Relaxed surfaces of NiAuSb4 (P21/c)

Miller indices refer to the conventional cell with roughly a = 6.6 Å, b = 6.5 Å, c = 6.5 Å, beta = 90.4°. A slab's termination, or an adsorbate's site, needn't be the most stable one. Unless it was free, the lattice is the bulk crystal's, which may come from another functional.

A (010) slab (4 Au, 4 Ni and 16 Sb atoms), relaxed in RPBE:
24
Lattice="6.5892 0 0 -0.0405 6.6139 0 0 0 25.967" pbc="T T F"
Sb 2.366 4.659 7.332
Sb 1.013 1.159 7.482
Au 6.545 3.63 8.158
Ni 3.208 0.191 8.443
Sb 4.023 2.618 8.653
Sb 5.604 6.09 8.92
Sb 2.282 5.546 10.538
Sb 0.896 1.976 10.565
Au 3.35 3.054 11.369
Ni 6.518 6.346 11.399
Sb 5.878 3.953 12.044
Sb 4.195 0.463 12.228
Sb 0.901 0.463 13.739
Sb 2.584 3.953 13.923
Au 0.055 3.054 14.598
Ni 3.224 6.346 14.568
Sb 4.191 1.976 15.402
Sb 5.577 5.546 15.429
Sb 2.309 6.09 17.047
Sb 0.729 2.618 17.314
Ni 6.502 0.191 17.524
Au 3.251 3.63 17.809
Sb 4.308 1.159 18.485
Sb 5.661 4.659 18.635

A (010) slab with Cl added as an adsorbate (4 Au, 1 Cl, 4 Ni and 16 Sb atoms), relaxed in RPBE with the first 17 atoms held:
25
Lattice="6.5892 0 0 -0.0405 6.6139 0 0 0 25.967" pbc="T T F"
Sb 2.366 4.659 6.082
Sb 1.013 1.159 6.232
Au 6.545 3.63 6.908
Ni 3.208 0.191 7.193
Sb 4.023 2.618 7.403
Sb 5.604 6.09 7.67
Sb 0.896 1.976 9.315
Sb 2.282 5.546 9.288
Au 3.35 3.054 10.119
Ni 6.518 6.346 10.149
Sb 5.878 3.953 10.794
Sb 4.195 0.463 10.978
Sb 0.901 0.463 12.489
Sb 2.584 3.953 12.673
Au 0.055 3.054 13.348
Ni 3.224 6.346 13.318
Sb 4.191 1.976 14.152
Sb 5.604 5.577 14.163
Sb 2.381 5.971 15.831
Sb 0.809 2.46 16.023
Ni 0.003 0.079 16.343
Au 3.306 3.493 16.612
Sb 4.401 1.027 17.265
Sb 5.758 4.503 17.367
Cl 6.214 4.034 19.719

A (010) slab with Cl added as an adsorbate (4 Au, 1 Cl, 4 Ni and 16 Sb atoms), relaxed in RPBE with the first 17 atoms held:
25
Lattice="6.5892 0 0 -0.0405 6.6139 0 0 0 25.967" pbc="T T F"
Sb 2.366 4.659 6.082
Sb 1.013 1.159 6.232
Au 6.545 3.63 6.908
Ni 3.208 0.191 7.193
Sb 4.023 2.618 7.403
Sb 5.604 6.09 7.67
Sb 0.896 1.976 9.315
Sb 2.282 5.546 9.288
Au 3.35 3.054 10.119
Ni 6.518 6.346 10.149
Sb 5.878 3.953 10.794
Sb 4.195 0.463 10.978
Sb 0.901 0.463 12.489
Sb 2.584 3.953 12.673
Au 0.055 3.054 13.348
Ni 3.224 6.346 13.318
Sb 4.191 1.976 14.152
Sb 5.636 5.592 14.317
Sb 2.305 5.985 15.732
Sb 0.626 2.503 16.031
Ni 6.542 0.02 16.531
Au 3.15 3.521 16.519
Sb 4.243 1.068 17.194
Sb 5.54 4.421 17.523
Cl 0.946 0.265 18.622
